Relaxed structures: I41/a BaAu2O4(112) on P212121 Ag2SiO3(001)

1 cell of BaAu2O4(112) on 2 of Ag2SiO3(001), with [11-1] along [010]; the film is strained by +2.0% and +0.2% in the plane and −1.1% along its normal. The learned potential PET-MAD placed the film on the substrate, for up to three pairs of terminations. DFT then relaxed up to 6 Å on each side of the interface, with the rest of the substrate held and the rest of the film rigid, and the same atoms of each slab alone.

The interface (40 Ag, 24 Au, 12 Ba, 108 O and 20 Si atoms), relaxed in r2SCAN+rVV10:
204
Lattice="0 6.9975 0 -9.102 0 0 0 0 60.48" pbc="T T F"
Ag -6.873 3.841 7.789
Ag -2.322 3.841 7.789
O -8.245 5.483 7.773
O -3.694 5.483 7.773
Ag -9.076 2.423 9.245
Ag -4.525 2.423 9.245
Si -8.826 5.887 9.184
Si -4.275 5.887 9.184
O -4.995 0.311 9.397
O -0.444 0.311 9.397
O -5.392 4.683 9.578
O -0.841 4.683 9.578
O -7.694 5.716 10.433
O -3.143 5.716 10.433
O -7.236 3.052 10.452
O -2.685 3.052 10.452
Si -6.605 4.51 10.689
Si -2.054 4.51 10.689
Ag -6.361 0.867 11.068
Ag -1.81 0.867 11.068
O -5.914 4.656 12.156
O -1.363 4.656 12.156
Ag -9.041 2.832 12.252
Ag -4.49 2.832 12.252
Ag -4.591 6.362 12.718
Ag -0.04 6.362 12.718
O -7.722 1.079 12.886
O -3.171 1.079 12.886
Ag -7.273 4.428 13.828
Ag -2.722 4.428 13.828
Si -7.058 0.983 14.367
Si -2.507 0.983 14.367
O -5.926 2.179 14.485
O -1.375 2.179 14.485
O -6.412 6.538 14.636
O -1.861 6.538 14.636
O -8.688 3.958 15.359
O -4.137 3.958 15.359
O -8.202 1.32 15.509
O -3.651 1.32 15.509
Si -4.782 2.515 15.627
Si -0.231 2.515 15.627
Ag -4.997 6.069 16.166
Ag -0.446 6.069 16.166
O -5.479 2.427 17.096
O -0.928 2.427 17.096
Ag -6.925 4.162 17.199
Ag -2.374 4.162 17.199
Ag -6.728 0.663 17.771
Ag -2.177 0.663 17.771
O -8.174 5.926 17.875
O -3.623 5.926 17.875
Ag -8.656 2.57 18.804
Ag -4.105 2.57 18.804
Si -8.871 6.014 19.343
Si -4.32 6.014 19.343
O -5.451 4.819 19.462
O -0.9 4.819 19.462
O -4.965 0.459 19.612
O -0.414 0.459 19.612
O -7.241 3.039 20.335
O -2.69 3.039 20.335
O -7.727 5.678 20.485
O -3.176 5.678 20.485
Si -6.595 4.482 20.604
Si -2.044 4.482 20.604
Ag -6.38 0.929 21.143
Ag -1.829 0.929 21.143
O -5.899 4.57 22.073
O -1.348 4.57 22.073
Ag -9.004 2.836 22.175
Ag -4.453 2.836 22.175
Ag -4.649 6.334 22.748
Ag -0.098 6.334 22.748
O -7.754 1.071 22.851
O -3.203 1.071 22.851
Ag -7.273 4.428 23.781
Ag -2.722 4.428 23.781
Si -7.058 0.983 24.32
Si -2.507 0.983 24.32
O -5.926 2.179 24.438
O -1.375 2.179 24.438
O -6.412 6.538 24.588
O -1.861 6.538 24.588
O -8.688 3.958 25.311
O -4.137 3.958 25.311
O -8.202 1.32 25.462
O -3.651 1.32 25.462
Si -4.782 2.515 25.58
Si -0.231 2.515 25.58
Ag -4.997 6.069 26.119
Ag -0.446 6.069 26.119
O -0.989 2.406 27.011
O -5.491 2.453 27.042
Ag -6.89 4.219 27.17
Ag -2.397 4.179 27.174
Ag -2.215 0.63 27.755
Ag -6.66 0.691 27.781
O -3.694 5.89 27.901
O -8.101 5.987 27.851
Ag -8.696 2.61 28.622
Ag -4.144 2.599 28.76
O -0.845 4.858 29.33
Si -8.827 6.053 29.306
Si -4.273 6.009 29.42
O -4.941 0.456 29.644
O -0.404 0.482 29.582
O -5.371 4.818 29.716
O -7.19 3.045 30.062
O -2.579 3.052 30.093
Si -1.946 4.458 30.511
O -7.719 5.685 30.501
O -3.063 5.692 30.489
Si -6.653 4.441 30.65
Ag -1.921 1.031 31.061
Ag -5.957 0.558 31.523
Ag -8.331 2.088 31.557
O -1.209 4.442 31.934
O -6.249 4.259 32.246
Au -4.685 2.814 32.475
Ag -0.35 6.281 32.597
O -3.197 1.553 32.672
O -8.845 1.176 33.346
O -6.332 6.711 33.541
Au -7.08 4.938 34.1
Ba -1.445 3.063 34.245
O -4.062 3.921 34.168
Au -7.072 1.44 34.261
Ba -3.598 6.543 34.27
O -1.087 5.646 34.591
O -7.794 3.204 34.851
O -5.35 1.54 35.287
O -1.873 0.891 35.937
Au -4.781 3.341 35.925
O -7.621 5.658 35.875
Au -0.235 6.731 35.978
O -4.216 5.147 36.583
O -1.772 3.494 36.956
O -8.529 0.757 37.52
Ba -5.908 0.035 37.614
Au -2.494 1.746 37.633
Ba -8.191 3.505 37.592
Au -2.503 5.25 37.631
O -5.527 2.777 37.699
O -3.232 0.004 38.302
O -0.799 5.383 38.685
Au -0.222 0.217 39.294
O -3.118 2.572 39.341
Au -4.77 3.724 39.293
O -6.432 4.864 39.251
O -8.75 2.05 39.907
O -6.311 0.434 40.288
O -4.017 4.678 40.883
Ba -3.627 0.431 40.985
Au -7.047 2.184 40.976
Ba -1.367 3.942 40.972
Au -7.051 5.684 40.979
O -0.976 6.689 41.078
O -7.783 3.933 41.67
O -5.35 2.315 42.053
O -1.881 1.796 42.618
Au -0.219 0.655 42.661
Au -4.773 4.146 42.662
O -7.669 6.501 42.709
O -4.199 5.979 43.275
O -1.76 4.363 43.656
Ba -5.918 0.874 44.34
O -8.568 1.609 44.251
Au -2.5 2.615 44.347
Au -2.496 6.114 44.344
O -5.527 3.62 44.446
Ba -8.178 4.361 44.353
O -3.232 0.865 45.038
O -0.799 6.245 45.421
Au -0.222 1.078 46.03
Au -4.77 4.585 46.029
O -6.432 5.725 45.987
O -3.118 3.433 46.077
O -8.75 2.911 46.643
O -6.311 1.295 47.024
O -4.013 5.509 47.625
Ba -3.639 1.311 47.741
Au -7.058 3.038 47.747
Ba -1.391 4.833 47.715
Au -7.038 6.527 47.725
O -0.943 0.54 47.82
O -7.805 4.791 48.418
O -5.43 3.153 48.929
O -1.761 2.674 49.247
Au -0.116 1.556 49.334
Au -4.861 5.046 49.409
O -7.648 0.306 49.463
O -4.213 6.865 49.929
O -1.986 5.069 50.482
O -8.418 2.56 50.939
Au -2.641 3.233 51.072
Ba -5.911 1.498 51.194
O -5.719 4.69 51.214
Ba -8.474 5.146 51.172
Au -2.722 6.751 51.285
O -3.365 1.569 51.894
O -6.031 5.843 51.924
Au -0.274 1.24 52.138
O -1.284 6.635 52.679

The strained slab of I41/a BaAu2O4(112) alone (24 Au, 12 Ba and 48 O atoms), relaxed in r2SCAN+rVV10:
84
Lattice="0 6.9975 0 -9.102 0 0 0 0 33.6" pbc="T T F"
O -2.7 1.61 6.673
Au -4.02 2.878 7.165
Ba -3.531 6.664 8.245
O -5.019 4.209 8.256
O -8.771 0.793 8.389
O -6.18 6.577 8.352
Ba -1.111 3.04 8.496
Au -6.982 1.292 8.883
Au -6.894 4.846 8.903
O -1.328 5.548 8.864
O -7.73 3.07 9.382
O -5.17 1.604 9.579
O -2.055 1.003 10.1
Au -4.796 3.441 10.201
Au -0.49 6.741 10.179
O -8.038 5.544 10.353
O -4.193 5.257 10.788
O -1.804 3.52 11.173
O -8.671 0.776 11.731
Ba -5.935 0.011 11.85
Au -2.55 1.787 11.866
Au -2.492 5.296 11.858
O -5.411 2.751 11.983
Ba -8.222 3.463 11.98
O -3.224 0.022 12.578
O -0.79 5.401 12.96
O -6.423 4.882 13.526
Au -0.213 0.235 13.57
O -3.11 2.59 13.617
Au -4.762 3.741 13.569
O -8.742 2.068 14.182
O -6.302 0.452 14.563
Ba -1.359 3.96 15.247
O -4.008 4.695 15.158
Ba -3.618 0.449 15.26
Au -7.038 2.202 15.251
Au -7.042 5.701 15.254
O -0.968 6.706 15.353
O -7.775 3.951 15.946
O -5.341 2.333 16.328
Au -0.211 0.673 16.937
O -1.872 1.814 16.894
Au -4.765 4.164 16.938
O -7.661 6.519 16.985
O -4.191 5.997 17.55
O -1.751 4.381 17.931
O -8.559 1.627 18.526
Ba -5.91 0.892 18.615
Au -2.491 2.633 18.622
Ba -8.169 4.379 18.628
Au -2.487 6.132 18.619
O -5.519 3.638 18.721
O -3.224 0.883 19.314
O -0.79 6.263 19.696
Au -0.213 1.096 20.306
Au -4.762 4.603 20.305
O -6.423 5.743 20.262
O -3.11 3.451 20.352
O -8.742 2.929 20.918
O -6.302 1.313 21.299
O -4.004 5.527 21.9
Ba -3.631 1.329 22.016
Au -7.049 3.056 22.022
Ba -1.382 4.851 21.99
Au -7.03 6.545 22.001
O -0.934 0.558 22.095
O -7.796 4.809 22.693
O -5.422 3.171 23.204
O -1.753 2.692 23.523
Au -0.108 1.574 23.609
O -7.639 0.324 23.738
Au -4.853 5.064 23.685
O -4.205 6.883 24.204
O -1.978 5.087 24.757
O -8.41 2.578 25.214
Au -2.633 3.251 25.348
Ba -8.465 5.163 25.447
Ba -5.903 1.516 25.47
O -5.71 4.708 25.49
Au -2.713 6.769 25.561
O -3.357 1.587 26.17
O -6.022 5.861 26.199
Au -0.265 1.258 26.413
O -1.276 6.653 26.954
